Relaxed structures from a DFT study of one impact of a neutral 35 eV Ar atom on Si(100)-(2×1), with one Br on each dimer atom; incident along the normal, aimed at a point 0.1 Å from the highest Si atom, on a line that passes 0.77 Å from Br 2.1 Å above the top and 0.10 Å from Si at the top

They can include metastable forms, forms that only their symmetry keeps from distorting, and reference structures, such as a clean host or a free molecule. Many lattices were held, and may come from another functional. Learned potentials proposed many of the starting structures, and made any amorphous part.

A slab after an impact (16 Br, 32 H and 144 Si atoms), relaxed in r2SCAN with the first 64 atoms held:
192
Lattice="10.8715 10.8715 0 -10.8715 10.8715 0 0 0 27.7" pbc="T T F"
H 0.806 0.806 2.004
H 1.912 1.912 2.004
H -1.914 3.522 2
H 3.524 3.524 2.004
H -0.804 4.632 2
H 4.63 4.63 2.004
H -4.63 6.241 2.004
H 0.804 6.24 2
H 6.242 6.242 2.004
H -3.524 7.348 2.004
H 1.914 7.349 2
H 7.348 7.348 2.004
H -7.35 8.958 2
H -1.912 8.959 2.004
H 3.522 8.958 2
H 8.959 8.959 2.004
H -6.24 10.067 2
H -0.806 10.066 2.004
H 4.632 10.067 2
H 10.066 10.066 2.004
H -4.632 11.676 2
H 0.806 11.677 2.004
H 6.24 11.676 2
H -3.522 12.785 2
H 1.912 12.784 2.004
H 7.349 12.785 2
H -1.914 14.394 2
H 3.524 14.395 2.004
H -0.804 15.503 2
H 4.63 15.502 2.004
H 0.804 17.111 2
H 1.914 18.221 2
Si 0 0 2.927
Si -2.718 2.718 2.927
Si 2.718 2.718 2.927
Si -5.436 5.436 2.927
Si 0 5.436 2.927
Si 5.436 5.436 2.927
Si -8.154 8.154 2.927
Si -2.718 8.154 2.927
Si 2.718 8.154 2.927
Si 8.154 8.154 2.927
Si -5.436 10.872 2.927
Si 0 10.872 2.927
Si 5.436 10.872 2.927
Si -2.718 13.589 2.927
Si 2.718 13.589 2.927
Si 0 16.307 2.927
Si -1.359 1.359 4.286
Si -4.077 4.077 4.286
Si 1.359 4.077 4.286
Si -6.795 6.795 4.286
Si -1.359 6.795 4.286
Si 4.077 6.795 4.286
Si -9.513 9.513 4.286
Si -4.077 9.513 4.286
Si 1.359 9.513 4.286
Si 6.795 9.513 4.286
Si -6.795 12.231 4.286
Si -1.359 12.231 4.286
Si 4.077 12.231 4.286
Si -4.077 14.948 4.286
Si 1.359 14.948 4.286
Si -1.359 17.666 4.286
Si -2.718 5.436 5.622
Si 0 8.153 5.624
Si 5.432 8.155 5.647
Si -8.151 10.87 5.625
Si 2.717 10.872 5.621
Si 8.163 10.861 5.642
Si -5.436 13.587 5.625
Si -0.003 13.592 5.648
Si 5.438 13.589 5.621
Si -2.724 16.315 5.614
Si 2.718 16.308 5.649
Si 0.01 19.023 5.625
Si 0.003 2.717 5.65
Si 2.717 5.434 5.652
Si -5.436 8.155 5.651
Si -2.72 10.872 5.651
Si -1.374 4.091 6.986
Si -4.057 6.782 6.989
Si 1.336 6.805 6.992
Si -6.802 9.533 6.997
Si -1.343 9.498 6.989
Si 4.047 9.519 6.987
Si -9.492 12.215 6.992
Si -4.093 12.245 6.995
Si 1.371 12.215 6.983
Si 6.781 12.226 6.967
Si -6.779 14.93 6.991
Si 4.091 14.934 6.985
Si -1.38 14.978 6.973
Si -4.064 17.657 6.984
Si 1.366 17.694 6.999
Si -1.334 20.366 6.99
Si -5.403 5.405 8.336
Si -2.689 8.128 8.348
Si -10.825 10.833 8.347
Si 0.017 10.857 8.341
Si 5.408 10.887 8.323
Si -2.753 13.642 8.327
Si 2.741 13.563 8.335
Si 8.141 13.579 8.314
Si -5.417 16.294 8.336
Si -0.032 16.353 8.321
Si -2.691 19.001 8.338
Si -0.036 5.46 8.353
Si -8.143 8.181 8.373
Si 2.667 8.185 8.35
Si -5.456 10.891 8.362
Si -8.12 13.557 8.351
Si -1.343 1.345 9.608
Si 1.36 4.075 9.611
Si 4.063 6.801 9.607
Si -4.041 9.527 9.635
Si 6.791 9.512 9.602
Si -1.363 12.269 9.585
Si 1.357 14.975 9.575
Si -6.733 6.802 9.657
Si 6.778 14.885 9.724
Si -1.373 6.794 9.796
Si -9.488 9.515 9.802
Si 1.32 9.509 9.791
Si -6.786 12.228 9.8
Si 4.068 12.204 9.755
Si -4.086 14.968 9.773
Si -1.357 17.674 9.774
Si 0.027 2.693 10.933
Si 2.696 5.454 10.933
Si 5.423 8.162 10.923
Si -2.715 10.935 10.925
Si 8.155 10.866 10.92
Si -0.002 13.627 10.895
Si 2.711 16.32 10.906
Si -5.347 8.169 11.013
Si -2.715 5.33 11.1
Si 5.427 13.552 11.145
Si -0.058 8.182 11.213
Si -8.116 10.853 11.211
Si 2.712 10.86 11.154
Si -5.44 13.616 11.175
Si -2.719 16.318 11.162
Si -0.001 19.031 11.167
Si 1.306 12.329 12.344
Si 3.933 14.935 12.349
Si 1.312 1.414 12.442
Si -1.29 3.975 12.398
Si 3.983 4.15 12.412
Si -4.264 6.557 12.363
Si 1.401 6.753 12.415
Si 6.722 6.867 12.392
Si 4.129 9.443 12.417
Si 9.441 9.575 12.409
Si -1.478 9.661 12.417
Si -4.009 12.211 12.419
Si 6.857 12.15 12.405
Si -1.289 14.9 12.402
Si 1.426 17.611 12.4
Si -6.663 9.44 12.474
Si -0.448 11.417 13.534
Si 2.178 3.254 13.638
Si 0.471 4.959 13.599
Si 4.934 5.934 13.594
Si 3.222 7.636 13.626
Si 7.64 8.655 13.608
Si 5.932 10.361 13.612
Si 10.369 11.363 13.619
Si -2.182 13.097 13.616
Si 8.656 13.065 13.612
Si 2.169 14.077 13.595
Si 0.505 15.815 13.601
Si 4.77 16.676 13.61
Si 3.214 18.514 13.622
Si -4.91 10.441 13.687
Br -3.029 7.117 14.28
Si -2.817 9.518 14.378
Br 0.235 10.797 15.568
Br -5.795 11.21 15.602
Br -2.714 2.739 15.709
Br -0.054 5.526 15.692
Br 8.149 8.151 15.712
Br 5.435 10.885 15.715
Br -2.63 13.54 15.747
Br 2.682 13.544 15.687
Br 5.262 16.136 15.708
Br -5.363 16.236 15.663
Br -0.002 16.33 15.703
Br 2.73 19.01 15.731
Br 0.007 21.729 15.724
Br 2.573 2.888 15.794
Br 2.795 8.086 15.76
